Relaxed structures from a DFT study of these cases:
- a 2-atom W cluster on Si0.5Ge0.5(100)-(2×1), with one H on each dimer atom
- a single W adatom on Si0.5Ge0.5(100)-(2×1), with one H on each dimer atom
- a 3-atom W cluster on Si0.5Ge0.5(100)-(2×1), with one H on each dimer atom

They can include metastable forms and reference structures, such as a clean host or a free molecule. Learned potentials proposed many of the starting structures, and made any amorphous part.

A slab (Ge28H24Si28W), relaxed in r2SCAN+rVV10 with the first 32 atoms held:
81
Lattice="11.0667 0 0 0 11.0667 0 0 0 29.1" pbc="T T F"
H 3.598 0.842 2.015
H 9.121 0.841 2.006
H 4.704 1.916 2.021
H 10.257 1.954 2.036
H 0.807 3.582 2.037
H 6.372 3.599 2.017
H 1.93 4.685 2.029
H 7.483 4.721 2.046
H 9.133 6.326 2.044
H 3.584 6.371 2
H 4.724 7.488 2.036
H 10.237 7.505 2.044
H 0.831 9.102 2.049
H 6.342 9.119 2.042
H 1.928 10.234 2.017
H 7.467 10.225 2.018
Ge 2.767 0 2.959
Ge 8.3 0 2.959
Si 0 2.767 2.959
Ge 5.533 2.767 2.959
Ge 2.767 5.533 2.959
Si 8.3 5.533 2.959
Si 0 8.3 2.959
Si 5.533 8.3 2.959
Si 1.383 1.383 4.343
Ge 6.917 1.383 4.343
Si 4.15 4.15 4.343
Ge 9.683 4.15 4.343
Si 1.383 6.917 4.343
Si 6.917 6.917 4.343
Ge 4.15 9.683 4.343
Ge 9.683 9.683 4.343
Si 8.312 8.249 5.647
Si 5.529 -0.001 5.707
Si 2.732 2.8 5.69
Si 0.066 5.497 5.69
Ge 2.72 8.327 5.732
Ge 0.005 0.051 5.799
Ge 8.283 2.775 5.774
Ge 5.523 5.533 5.767
Ge 4.12 1.389 7.021
Ge 9.698 6.867 6.976
Ge 6.921 9.607 7.004
Si 1.36 4.124 7.141
Si 6.893 4.118 7.138
Si 1.45 9.753 7.131
Si 9.69 1.484 7.201
Ge 4.066 6.944 7.214
Si 8.336 5.488 8.336
Ge 0.041 8.276 8.33
Si 2.867 0.017 8.487
Ge 5.531 2.673 8.503
Si 5.635 8.202 8.501
Ge 8.398 10.994 8.474
Si 0.006 2.796 8.601
Ge 2.684 5.508 8.641
Si 6.98 6.745 9.712
Si 1.417 1.334 9.822
Si 9.842 9.615 9.777
Ge 9.606 4.23 9.924
Ge 4.182 4.111 9.953
Ge 1.287 7.022 10
W 6.962 9.581 9.995
Si 4.293 10.054 10.134
Ge 6.556 1.249 10.279
Si 6.054 5.075 11.105
Ge 8.635 7.943 11.068
Ge 2.35 8.943 11.139
Si 0.502 10.605 11.051
Ge 7.726 3.253 11.198
Si 10.429 6.145 11.178
Ge 2.907 2.509 11.269
Si 4.567 0.834 11.572
H 6.464 9.831 11.606
H 0.078 10.985 12.432
H 2.226 3.125 12.499
H 5.743 5.579 12.476
H 10.691 5.826 12.611
H 2.568 8.576 12.62
H 8.17 3.09 12.666
H 4.874 0.434 12.975

A slab (Ge28H24Si28W), relaxed in r2SCAN+rVV10 with the first 32 atoms held:
81
Lattice="11.0667 0 0 0 11.0667 0 0 0 29.1" pbc="T T F"
H 3.598 0.842 2.015
H 9.121 0.841 2.006
H 4.704 1.916 2.021
H 10.257 1.954 2.036
H 0.807 3.582 2.037
H 6.372 3.599 2.017
H 1.93 4.685 2.029
H 7.483 4.721 2.046
H 9.133 6.326 2.044
H 3.584 6.371 2
H 4.724 7.488 2.036
H 10.237 7.505 2.044
H 0.831 9.102 2.049
H 6.342 9.119 2.042
H 1.928 10.234 2.017
H 7.467 10.225 2.018
Ge 2.767 0 2.959
Ge 8.3 0 2.959
Si 0 2.767 2.959
Ge 5.533 2.767 2.959
Ge 2.767 5.533 2.959
Si 8.3 5.533 2.959
Si 0 8.3 2.959
Si 5.533 8.3 2.959
Si 1.383 1.383 4.343
Ge 6.917 1.383 4.343
Si 4.15 4.15 4.343
Ge 9.683 4.15 4.343
Si 1.383 6.917 4.343
Si 6.917 6.917 4.343
Ge 4.15 9.683 4.343
Ge 9.683 9.683 4.343
Si 2.77 2.764 5.633
Si 0.037 5.525 5.701
Ge 2.698 8.319 5.724
Si 8.265 8.294 5.705
Si 5.565 11.029 5.701
Ge 11.051 0.047 5.8
Ge 8.301 2.79 5.772
Ge 5.535 5.542 5.759
Ge 4.144 1.355 6.963
Si 1.389 4.07 6.996
Ge 9.669 6.9 7.023
Si 6.987 4.217 7.127
Si 1.351 9.665 7.128
Si 9.623 1.423 7.212
Ge 4.146 7.03 7.189
Ge 6.901 9.664 7.18
Ge 5.603 2.717 8.313
Si 2.82 11.012 8.326
Si 0.124 2.655 8.421
Ge 2.801 5.448 8.464
Si 8.364 5.57 8.488
Ge 11.049 8.23 8.494
Ge 8.302 0.021 8.658
Si 5.512 8.347 8.677
Si 1.444 1.208 9.672
Ge 4.332 4.098 9.787
Si 6.955 6.895 9.857
Si 9.745 9.655 9.913
Si 4.044 9.782 9.899
Ge 6.82 1.474 10.006
W 1.407 4.011 9.978
Ge 9.795 4.515 10.176
Ge 1.035 6.809 10.257
Si 4.874 0.564 11.148
Ge 3.089 2.375 11.068
Si 6.055 5.108 11.11
Si 0.503 10.607 11.058
Ge 7.825 3.388 11.199
Ge 8.484 8.123 11.234
Ge 2.214 8.819 11.156
H 0.944 4.266 11.598
Si 10.129 6.436 11.582
H 0.189 0.043 12.428
H 5.595 5.487 12.478
H 7.811 8.758 12.459
H 5.147 0.238 12.577
H 2.652 8.65 12.624
H 8.049 3.007 12.676
H 10.443 6.082 12.996

A slab (Ge28H24Si28W), relaxed in r2SCAN+rVV10 with the first 32 atoms held:
81
Lattice="11.0667 0 0 0 11.0667 0 0 0 29.1" pbc="T T F"
H 3.598 0.842 2.015
H 9.121 0.841 2.006
H 4.704 1.916 2.021
H 10.257 1.954 2.036
H 0.807 3.582 2.037
H 6.372 3.599 2.017
H 1.93 4.685 2.029
H 7.483 4.721 2.046
H 9.133 6.326 2.044
H 3.584 6.371 2
H 4.724 7.488 2.036
H 10.237 7.505 2.044
H 0.831 9.102 2.049
H 6.342 9.119 2.042
H 1.928 10.234 2.017
H 7.467 10.225 2.018
Ge 2.767 0 2.959
Ge 8.3 0 2.959
Si 0 2.767 2.959
Ge 5.533 2.767 2.959
Ge 2.767 5.533 2.959
Si 8.3 5.533 2.959
Si 0 8.3 2.959
Si 5.533 8.3 2.959
Si 1.383 1.383 4.343
Ge 6.917 1.383 4.343
Si 4.15 4.15 4.343
Ge 9.683 4.15 4.343
Si 1.383 6.917 4.343
Si 6.917 6.917 4.343
Ge 4.15 9.683 4.343
Ge 9.683 9.683 4.343
Si 2.717 2.821 5.678
Si 0.05 5.52 5.708
Ge 5.532 5.528 5.719
Ge 2.752 8.268 5.743
Si 8.271 8.299 5.688
Si 5.553 11.048 5.695
Ge 11.058 0.048 5.766
Ge 8.329 2.741 5.794
Ge 4.124 1.385 6.95
Ge 9.68 6.908 7.012
Si 6.926 4.164 7.071
Si 1.403 9.708 7.051
Ge 6.898 9.659 7.137
Si 9.718 1.412 7.246
Si 1.361 4.149 7.155
Ge 4.157 6.898 7.223
Si 2.809 11.043 8.315
Ge 5.497 2.778 8.365
Si 8.289 5.535 8.365
Ge 0.009 8.354 8.406
Ge 8.274 0.021 8.612
Si 0.046 2.78 8.601
Si 5.553 8.284 8.6
Ge 2.697 5.525 8.67
Si 1.513 1.279 9.744
Si 6.972 6.816 9.833
Si 4.094 9.724 9.789
Ge 6.769 1.456 9.944
Ge 9.635 4.242 9.877
Si 9.652 9.589 9.882
Ge 4.194 4.063 9.978
Ge 1.294 7.059 10.041
Si 0.281 10.72 10.966
Si 4.966 0.372 11.113
Si 6.049 5.07 11.127
Ge 8.746 7.763 11.147
Ge 7.765 3.321 11.175
Si 10.504 6.065 11.179
Ge 2.378 8.909 11.314
Ge 3.206 2.27 11.374
W 2.147 0.177 12.254
H 5.482 10.956 12.427
H 5.717 5.506 12.514
H 8.164 2.97 12.616
H 10.807 5.662 12.581
H 8.306 8.172 12.558
H 1.087 1.156 13.135
H 1.184 10.493 13.411
H 2.909 11.038 13.775

A slab (Ge28H24Si28W), relaxed in PBEsol with the first 32 atoms held:
81
Lattice="11.0667 0 0 0 11.0667 0 0 0 29.1" pbc="T T F"
H 3.598 0.842 2.015
H 9.121 0.841 2.006
H 4.704 1.916 2.021
H 10.257 1.954 2.036
H 0.807 3.582 2.037
H 6.372 3.599 2.017
H 1.93 4.685 2.029
H 7.483 4.721 2.046
H 9.133 6.326 2.044
H 3.584 6.371 2
H 4.724 7.488 2.036
H 10.237 7.505 2.044
H 0.831 9.102 2.049
H 6.342 9.119 2.042
H 1.928 10.234 2.017
H 7.467 10.225 2.018
Ge 2.767 0 2.959
Ge 8.3 0 2.959
Si 0 2.767 2.959
Ge 5.533 2.767 2.959
Ge 2.767 5.533 2.959
Si 8.3 5.533 2.959
Si 0 8.3 2.959
Si 5.533 8.3 2.959
Si 1.383 1.383 4.343
Ge 6.917 1.383 4.343
Si 4.15 4.15 4.343
Ge 9.683 4.15 4.343
Si 1.383 6.917 4.343
Si 6.917 6.917 4.343
Ge 4.15 9.683 4.343
Ge 9.683 9.683 4.343
Si 2.713 2.824 5.673
Si 0.052 5.519 5.706
Ge 5.532 5.527 5.719
Ge 2.749 8.269 5.746
Si 8.271 8.298 5.686
Si 5.556 11.046 5.694
Ge 11.056 0.051 5.77
Ge 8.33 2.739 5.799
Ge 4.122 1.385 6.942
Ge 9.681 6.907 7.01
Si 6.924 4.164 7.073
Si 1.404 9.713 7.056
Ge 6.901 9.659 7.137
Si 1.357 4.146 7.151
Ge 4.158 6.899 7.225
Si 9.718 1.411 7.255
Si 2.816 11.044 8.317
Ge 5.492 2.777 8.365
Si 8.288 5.534 8.364
Ge 0.006 8.358 8.41
Ge 8.267 0.025 8.621
Si 0.049 2.777 8.601
Si 5.555 8.286 8.599
Ge 2.691 5.526 8.667
Si 1.518 1.281 9.74
Si 6.97 6.816 9.825
Si 4.091 9.719 9.789
Ge 9.63 4.236 9.872
Si 9.641 9.584 9.887
Ge 6.75 1.453 9.957
Ge 4.192 4.068 9.976
Ge 1.286 7.054 10.043
Si 0.288 10.708 10.954
Si 4.935 0.374 11.125
Si 6.053 5.071 11.117
Ge 8.741 7.754 11.146
Ge 7.757 3.324 11.172
Si 10.491 6.062 11.172
Ge 2.368 8.903 11.312
Ge 3.204 2.291 11.39
W 2.177 0.173 12.205
H 5.475 10.958 12.443
H 5.722 5.511 12.517
H 8.157 2.981 12.627
H 10.794 5.659 12.588
H 8.3 8.161 12.569
H 1.114 1.127 13.122
H 1.213 10.492 13.379
H 2.898 11.063 13.757

A slab (Ge28H24Si28W), relaxed in rev-vdW-DF2 with the first 32 atoms held:
81
Lattice="11.0667 0 0 0 11.0667 0 0 0 29.1" pbc="T T F"
H 3.598 0.842 2.015
H 9.121 0.841 2.006
H 4.704 1.916 2.021
H 10.257 1.954 2.036
H 0.807 3.582 2.037
H 6.372 3.599 2.017
H 1.93 4.685 2.029
H 7.483 4.721 2.046
H 9.133 6.326 2.044
H 3.584 6.371 2
H 4.724 7.488 2.036
H 10.237 7.505 2.044
H 0.831 9.102 2.049
H 6.342 9.119 2.042
H 1.928 10.234 2.017
H 7.467 10.225 2.018
Ge 2.767 0 2.959
Ge 8.3 0 2.959
Si 0 2.767 2.959
Ge 5.533 2.767 2.959
Ge 2.767 5.533 2.959
Si 8.3 5.533 2.959
Si 0 8.3 2.959
Si 5.533 8.3 2.959
Si 1.383 1.383 4.343
Ge 6.917 1.383 4.343
Si 4.15 4.15 4.343
Ge 9.683 4.15 4.343
Si 1.383 6.917 4.343
Si 6.917 6.917 4.343
Ge 4.15 9.683 4.343
Ge 9.683 9.683 4.343
Si 2.716 2.82 5.69
Si 0.054 5.52 5.723
Ge 5.537 5.523 5.739
Si 8.27 8.293 5.703
Si 5.553 11.049 5.715
Ge 11.061 0.052 5.795
Ge 8.33 2.74 5.826
Ge 2.744 8.271 5.769
Ge 4.118 1.382 6.991
Ge 9.68 6.905 7.049
Si 6.927 4.166 7.12
Si 1.407 9.716 7.105
Si 1.357 4.141 7.177
Ge 6.898 9.656 7.17
Si 9.724 1.414 7.295
Ge 4.161 6.902 7.263
Ge 5.497 2.776 8.431
Si 8.288 5.535 8.426
Si 2.813 11.04 8.39
Ge 0.007 8.358 8.472
Ge 8.272 0.024 8.673
Si 0.059 2.776 8.652
Ge 2.684 5.525 8.714
Si 5.553 8.29 8.661
Si 1.521 1.284 9.824
Ge 9.64 4.235 9.95
Si 6.971 6.822 9.897
Si 4.09 9.716 9.873
Ge 6.755 1.447 10.044
Si 9.648 9.592 9.964
Ge 4.191 4.079 10.055
Ge 1.291 7.053 10.129
Si 0.262 10.747 11.06
Si 4.947 0.354 11.229
Si 6.048 5.093 11.218
Ge 8.737 7.768 11.246
Ge 7.765 3.324 11.283
Si 10.499 6.056 11.279
Ge 2.383 8.898 11.438
Ge 3.197 2.307 11.505
W 2.149 0.188 12.351
H 5.507 10.922 12.53
H 5.705 5.552 12.606
H 8.177 2.977 12.74
H 10.808 5.639 12.688
H 8.275 8.189 12.665
H 1.093 1.186 13.237
H 1.179 10.508 13.53
H 2.938 11.011 13.867

A slab (Ge28H24Si28W2), relaxed in r2SCAN+rVV10 with the first 32 atoms held:
82
Lattice="11.0667 0 0 0 11.0667 0 0 0 29.1" pbc="T T F"
H 3.598 0.842 2.015
H 9.121 0.841 2.006
H 4.704 1.916 2.021
H 10.257 1.954 2.036
H 0.807 3.582 2.037
H 6.372 3.599 2.017
H 1.93 4.685 2.029
H 7.483 4.721 2.046
H 9.133 6.326 2.044
H 3.584 6.371 2
H 4.724 7.488 2.036
H 10.237 7.505 2.044
H 0.831 9.102 2.049
H 6.342 9.119 2.042
H 1.928 10.234 2.017
H 7.467 10.225 2.018
Ge 2.767 0 2.959
Ge 8.3 0 2.959
Si 0 2.767 2.959
Ge 5.533 2.767 2.959
Ge 2.767 5.533 2.959
Si 8.3 5.533 2.959
Si 0 8.3 2.959
Si 5.533 8.3 2.959
Si 1.383 1.383 4.343
Ge 6.917 1.383 4.343
Si 4.15 4.15 4.343
Ge 9.683 4.15 4.343
Si 1.383 6.917 4.343
Si 6.917 6.917 4.343
Ge 4.15 9.683 4.343
Ge 9.683 9.683 4.343
Si 2.724 2.804 5.692
Si 0.05 5.512 5.721
Ge 5.525 5.544 5.727
Si 8.264 8.278 5.679
Si 5.524 11.052 5.707
Ge 0.024 0.042 5.757
Ge 8.332 2.761 5.781
Ge 2.757 8.272 5.753
Ge 4.11 1.383 7.016
Ge 9.67 6.901 7.016
Si 6.949 4.198 7.061
Ge 6.847 9.606 7.1
Si 1.425 9.714 7.076
Si 9.753 1.433 7.181
Si 1.363 4.122 7.166
Ge 4.153 6.911 7.254
Ge 5.506 2.851 8.356
Si 8.278 5.557 8.403
Ge 0.042 8.307 8.382
Si 2.784 11.048 8.422
Ge 8.325 11.037 8.397
Si 0.048 2.766 8.638
Ge 2.717 5.483 8.676
Si 5.522 8.29 8.683
Ge 6.83 1.354 9.711
Si 9.682 9.63 9.755
Si 1.457 1.256 9.897
Ge 9.61 4.238 9.903
Si 6.984 6.84 9.9
Si 4.097 9.768 9.916
Ge 4.226 4.057 10.033
Ge 1.268 6.988 10.015
Si 5.175 0.336 11.213
Ge 3.364 2.079 11.21
Si 6.106 5.024 11.163
Si 10.436 6.131 11.185
Ge 8.671 7.903 11.244
Ge 2.213 8.915 11.189
Si 0.38 10.638 11.159
Ge 7.839 3.204 11.254
H 9.134 0.83 11.446
W 7.481 0.868 12.233
W 9.197 10.259 12.22
H 2.94 2.442 12.643
H 5.771 5.424 12.562
H 10.786 5.721 12.577
H 2.592 8.568 12.639
H 7.748 10.495 13.389
H 10.045 10.708 13.636
H 7.845 1.671 13.698

A slab (Ge28H24Si28W2), relaxed in r2SCAN+rVV10 with the first 32 atoms held:
82
Lattice="11.0667 0 0 0 11.0667 0 0 0 29.1" pbc="T T F"
H 3.598 0.842 2.015
H 9.121 0.841 2.006
H 4.704 1.916 2.021
H 10.257 1.954 2.036
H 0.807 3.582 2.037
H 6.372 3.599 2.017
H 1.93 4.685 2.029
H 7.483 4.721 2.046
H 9.133 6.326 2.044
H 3.584 6.371 2
H 4.724 7.488 2.036
H 10.237 7.505 2.044
H 0.831 9.102 2.049
H 6.342 9.119 2.042
H 1.928 10.234 2.017
H 7.467 10.225 2.018
Ge 2.767 0 2.959
Ge 8.3 0 2.959
Si 0 2.767 2.959
Ge 5.533 2.767 2.959
Ge 2.767 5.533 2.959
Si 8.3 5.533 2.959
Si 0 8.3 2.959
Si 5.533 8.3 2.959
Si 1.383 1.383 4.343
Ge 6.917 1.383 4.343
Si 4.15 4.15 4.343
Ge 9.683 4.15 4.343
Si 1.383 6.917 4.343
Si 6.917 6.917 4.343
Ge 4.15 9.683 4.343
Ge 9.683 9.683 4.343
Si 5.542 0.001 5.703
Si 2.725 2.803 5.69
Si 0.051 5.51 5.714
Ge 5.537 5.516 5.713
Ge 2.737 8.281 5.733
Si 8.276 8.298 5.674
Ge 11.062 0.052 5.766
Ge 8.337 2.739 5.795
Ge 4.109 1.372 7.017
Ge 9.656 6.891 7.002
Si 6.926 4.147 7.073
Si 1.38 9.696 7.063
Ge 6.949 9.712 7.102
Si 1.367 4.126 7.161
Ge 4.136 6.891 7.177
Si 9.729 1.412 7.251
Ge 5.538 2.762 8.397
Si 8.286 5.508 8.379
Si 5.554 8.323 8.448
Ge 11.034 8.329 8.375
Si 2.734 11.046 8.389
Ge 8.354 0.012 8.65
Si 0.046 2.771 8.635
Ge 2.724 5.485 8.654
Si 6.981 6.933 9.701
Si 4.185 9.76 9.709
Si 1.482 1.277 9.888
Ge 9.626 4.263 9.92
Ge 1.264 7.005 9.95
Si 9.78 9.619 9.93
Ge 6.85 1.448 9.974
Ge 4.241 4.063 9.994
Si 0.531 10.565 11.109
Si 5.137 0.323 11.198
Ge 3.351 2.08 11.198
Ge 7.737 3.385 11.214
Si 5.999 5.178 11.195
Si 10.442 6.142 11.171
Ge 8.699 7.931 11.237
Ge 2.307 8.809 11.232
H 4.677 7.461 11.45
W 6.337 7.448 12.179
W 4.622 9.123 12.218
H 0.176 10.971 12.501
H 2.91 2.435 12.629
H 10.801 5.737 12.561
H 8.153 3.043 12.656
H 6.098 8.892 13.349
H 5.965 6.612 13.622
H 3.831 8.756 13.693

A slab (Ge28H24Si28W2), relaxed in PBEsol with the first 32 atoms held:
82
Lattice="11.0667 0 0 0 11.0667 0 0 0 29.1" pbc="T T F"
H 3.598 0.842 2.015
H 9.121 0.841 2.006
H 4.704 1.916 2.021
H 10.257 1.954 2.036
H 0.807 3.582 2.037
H 6.372 3.599 2.017
H 1.93 4.685 2.029
H 7.483 4.721 2.046
H 9.133 6.326 2.044
H 3.584 6.371 2
H 4.724 7.488 2.036
H 10.237 7.505 2.044
H 0.831 9.102 2.049
H 6.342 9.119 2.042
H 1.928 10.234 2.017
H 7.467 10.225 2.018
Ge 2.767 0 2.959
Ge 8.3 0 2.959
Si 0 2.767 2.959
Ge 5.533 2.767 2.959
Ge 2.767 5.533 2.959
Si 8.3 5.533 2.959
Si 0 8.3 2.959
Si 5.533 8.3 2.959
Si 1.383 1.383 4.343
Ge 6.917 1.383 4.343
Si 4.15 4.15 4.343
Ge 9.683 4.15 4.343
Si 1.383 6.917 4.343
Si 6.917 6.917 4.343
Ge 4.15 9.683 4.343
Ge 9.683 9.683 4.343
Si 5.541 0.002 5.702
Si 2.722 2.804 5.687
Si 0.052 5.509 5.712
Ge 5.539 5.514 5.714
Ge 2.735 8.281 5.736
Si 8.275 8.297 5.671
Ge 11.062 0.054 5.769
Ge 8.339 2.738 5.8
Ge 4.102 1.369 7.017
Ge 9.65 6.884 7
Si 6.925 4.146 7.078
Si 1.379 9.696 7.068
Ge 6.956 9.718 7.097
Si 1.365 4.124 7.156
Ge 4.136 6.889 7.179
Si 9.732 1.412 7.258
Ge 5.536 2.758 8.4
Si 8.28 5.506 8.388
Si 5.56 8.327 8.438
Ge 11.028 8.328 8.375
Si 2.735 11.039 8.398
Si 0.05 2.771 8.634
Ge 8.357 0.013 8.658
Ge 2.721 5.479 8.652
Si 6.989 6.953 9.699
Si 4.207 9.764 9.709
Si 1.485 1.28 9.887
Ge 9.63 4.263 9.922
Ge 1.26 7.001 9.947
Si 9.785 9.619 9.936
Ge 6.849 1.45 9.982
Ge 4.239 4.062 9.998
Si 0.544 10.56 11.1
Si 5.141 0.328 11.216
Ge 3.357 2.071 11.199
Ge 7.73 3.399 11.213
Si 5.998 5.19 11.186
Si 10.431 6.151 11.167
Ge 2.317 8.806 11.219
Ge 8.704 7.941 11.258
H 4.649 7.429 11.464
W 6.337 7.448 12.152
W 4.622 9.12 12.191
H 0.198 10.961 12.509
H 2.908 2.426 12.639
H 10.795 5.741 12.568
H 8.14 3.067 12.672
H 6.062 8.852 13.364
H 5.936 6.583 13.576
H 3.803 8.69 13.64

A slab (Ge28H24Si28W2), relaxed in rev-vdW-DF2 with the first 32 atoms held:
82
Lattice="11.0667 0 0 0 11.0667 0 0 0 29.1" pbc="T T F"
H 3.598 0.842 2.015
H 9.121 0.841 2.006
H 4.704 1.916 2.021
H 10.257 1.954 2.036
H 0.807 3.582 2.037
H 6.372 3.599 2.017
H 1.93 4.685 2.029
H 7.483 4.721 2.046
H 9.133 6.326 2.044
H 3.584 6.371 2
H 4.724 7.488 2.036
H 10.237 7.505 2.044
H 0.831 9.102 2.049
H 6.342 9.119 2.042
H 1.928 10.234 2.017
H 7.467 10.225 2.018
Ge 2.767 0 2.959
Ge 8.3 0 2.959
Si 0 2.767 2.959
Ge 5.533 2.767 2.959
Ge 2.767 5.533 2.959
Si 8.3 5.533 2.959
Si 0 8.3 2.959
Si 5.533 8.3 2.959
Si 1.383 1.383 4.343
Ge 6.917 1.383 4.343
Si 4.15 4.15 4.343
Ge 9.683 4.15 4.343
Si 1.383 6.917 4.343
Si 6.917 6.917 4.343
Ge 4.15 9.683 4.343
Ge 9.683 9.683 4.343
Si 5.539 0.001 5.724
Si 2.723 2.803 5.702
Si 0.054 5.511 5.73
Ge 5.543 5.513 5.735
Si 8.272 8.292 5.69
Ge 0.001 0.054 5.794
Ge 8.337 2.742 5.827
Ge 2.733 8.282 5.759
Ge 9.651 6.885 7.04
Ge 4.103 1.37 7.057
Si 6.927 4.152 7.127
Si 1.384 9.698 7.114
Ge 6.945 9.706 7.136
Si 1.366 4.123 7.183
Ge 4.143 6.894 7.221
Si 9.734 1.413 7.295
Ge 11.031 8.33 8.437
Ge 5.537 2.762 8.465
Si 8.281 5.512 8.452
Si 5.556 8.326 8.521
Si 2.74 11.038 8.46
Ge 8.357 0.006 8.704
Si 0.055 2.771 8.676
Ge 2.72 5.479 8.702
Si 6.986 6.945 9.791
Si 4.197 9.762 9.802
Si 1.48 1.281 9.951
Ge 9.638 4.258 9.994
Ge 1.267 7.001 10.029
Si 9.78 9.623 10.008
Ge 6.854 1.439 10.06
Ge 4.235 4.07 10.083
Si 0.514 10.589 11.191
Si 5.145 0.326 11.318
Ge 3.337 2.079 11.301
Ge 7.747 3.38 11.322
Si 5.995 5.181 11.307
Si 10.45 6.136 11.269
Ge 8.714 7.952 11.372
Ge 2.294 8.813 11.35
H 4.645 7.438 11.591
W 6.343 7.453 12.277
W 4.618 9.131 12.324
H 0.144 11.016 12.584
H 2.867 2.436 12.741
H 10.821 5.712 12.663
H 8.177 3.035 12.778
H 6.109 8.9 13.458
H 5.983 6.62 13.74
H 3.837 8.755 13.818

A slab (Ge28H24Si28W3, net moment 2 μB), relaxed in r2SCAN+rVV10 with the first 32 atoms held:
83
Lattice="11.0667 0 0 0 11.0667 0 0 0 29.1" pbc="T T F"
H 3.598 0.842 2.015
H 9.121 0.841 2.006
H 4.704 1.916 2.021
H 10.257 1.954 2.036
H 0.807 3.582 2.037
H 6.372 3.599 2.017
H 1.93 4.685 2.029
H 7.483 4.721 2.046
H 9.133 6.326 2.044
H 3.584 6.371 2
H 4.724 7.488 2.036
H 10.237 7.505 2.044
H 0.831 9.102 2.049
H 6.342 9.119 2.042
H 1.928 10.234 2.017
H 7.467 10.225 2.018
Ge 2.767 0 2.959
Ge 8.3 0 2.959
Si 0 2.767 2.959
Ge 5.533 2.767 2.959
Ge 2.767 5.533 2.959
Si 8.3 5.533 2.959
Si 0 8.3 2.959
Si 5.533 8.3 2.959
Si 1.383 1.383 4.343
Ge 6.917 1.383 4.343
Si 4.15 4.15 4.343
Ge 9.683 4.15 4.343
Si 1.383 6.917 4.343
Si 6.917 6.917 4.343
Ge 4.15 9.683 4.343
Ge 9.683 9.683 4.343
Si 2.744 2.799 5.671
Si 0.039 5.538 5.7
Ge 5.525 5.543 5.724
Si 8.265 8.296 5.7
Si 5.539 11.055 5.727
Ge 0.011 0.018 5.752
Ge 8.316 2.745 5.778
Ge 2.758 8.276 5.752
Ge 4.101 1.373 7.023
Ge 9.659 6.896 7.028
Si 6.906 4.149 7.055
Si 1.425 4.191 7.081
Si 1.388 9.68 7.078
Si 9.683 1.355 7.174
Ge 4.178 6.937 7.244
Ge 6.896 9.659 7.168
Si 0.072 2.751 8.355
Ge 5.525 2.779 8.388
Si 8.216 5.542 8.362
Ge 11.059 8.316 8.418
Si 2.752 11.025 8.395
Ge 2.748 5.513 8.647
Si 5.554 8.326 8.682
Ge 8.341 11.033 8.667
Si 1.468 1.383 9.744
Ge 9.739 4.302 9.694
Si 7.011 6.854 9.887
Si 4.104 9.806 9.876
Ge 6.844 1.483 9.973
Ge 4.216 4.068 9.972
Ge 1.285 6.969 9.98
Si 9.829 9.618 9.998
W 10.044 1.783 10.621
Si 6.071 5.085 11.114
Ge 2.287 8.892 11.14
Si 4.953 0.525 11.15
Ge 8.874 7.707 11.178
Ge 3.207 2.302 11.338
Si 10.646 5.934 11.3
Si 0.498 10.614 11.258
Ge 7.76 3.295 11.405
H 9.046 0.71 11.513
W 0.831 1.89 12.281
W 10.192 3.63 12.306
H 5.336 0.072 12.52
H 5.729 5.495 12.509
H 8.397 8.08 12.592
H 2.682 8.579 12.595
H 0.611 3.375 13.412
H 0.252 1.04 13.649
H 9.409 3.15 13.754

A slab (Ge28H24Si28W3), relaxed in r2SCAN+rVV10 with the first 32 atoms held:
83
Lattice="11.0667 0 0 0 11.0667 0 0 0 29.1" pbc="T T F"
H 3.598 0.842 2.015
H 9.121 0.841 2.006
H 4.704 1.916 2.021
H 10.257 1.954 2.036
H 0.807 3.582 2.037
H 6.372 3.599 2.017
H 1.93 4.685 2.029
H 7.483 4.721 2.046
H 9.133 6.326 2.044
H 3.584 6.371 2
H 4.724 7.488 2.036
H 10.237 7.505 2.044
H 0.831 9.102 2.049
H 6.342 9.119 2.042
H 1.928 10.234 2.017
H 7.467 10.225 2.018
Ge 2.767 0 2.959
Ge 8.3 0 2.959
Si 0 2.767 2.959
Ge 5.533 2.767 2.959
Ge 2.767 5.533 2.959
Si 8.3 5.533 2.959
Si 0 8.3 2.959
Si 5.533 8.3 2.959
Si 1.383 1.383 4.343
Ge 6.917 1.383 4.343
Si 4.15 4.15 4.343
Ge 9.683 4.15 4.343
Si 1.383 6.917 4.343
Si 6.917 6.917 4.343
Ge 4.15 9.683 4.343
Ge 9.683 9.683 4.343
Si 5.526 0.014 5.704
Si 2.723 2.813 5.683
Si 0.058 5.509 5.708
Ge 5.555 5.497 5.718
Ge 2.729 8.293 5.747
Si 8.285 8.285 5.675
Ge 11.065 0.041 5.759
Ge 8.328 2.743 5.794
Ge 4.117 1.412 7.015
Ge 9.691 6.903 6.999
Si 6.947 4.151 7.102
Si 1.381 9.718 7.088
Ge 6.919 9.688 7.079
Si 9.735 1.414 7.218
Si 1.365 4.123 7.154
Ge 4.133 6.867 7.165
Si 2.725 0.055 8.375
Ge 5.54 2.771 8.432
Si 8.335 5.529 8.372
Ge 11.036 8.338 8.408
Si 5.517 8.314 8.458
Si 0.039 2.76 8.603
Ge 2.732 5.489 8.642
Ge 8.344 11.058 8.6
Si 6.942 6.822 9.698
Si 3.994 9.668 9.658
Si 1.433 1.295 9.866
Ge 9.633 4.219 9.872
Ge 6.833 1.37 10.003
Ge 4.266 4.127 10.014
Ge 1.318 7.028 9.962
Si 9.701 9.59 9.961
W 6.567 9.387 10.443
Si 4.889 0.326 11.06
Si 10.545 6.052 11.121
Si 0.477 10.582 11.1
Ge 3.274 2.193 11.15
Ge 7.761 3.349 11.207
Ge 8.745 7.713 11.194
Si 6.041 5.146 11.283
Ge 2.236 8.828 11.357
H 4.562 7.285 11.93
W 6.395 7.463 12.211
W 4.631 9.181 12.176
H 10.815 5.693 12.543
H 0.13 11.032 12.48
H 2.908 2.418 12.627
H 8.223 3.012 12.636
H 4.938 10.35 13.4
H 7.463 7.795 13.518
H 5.403 8.238 13.593
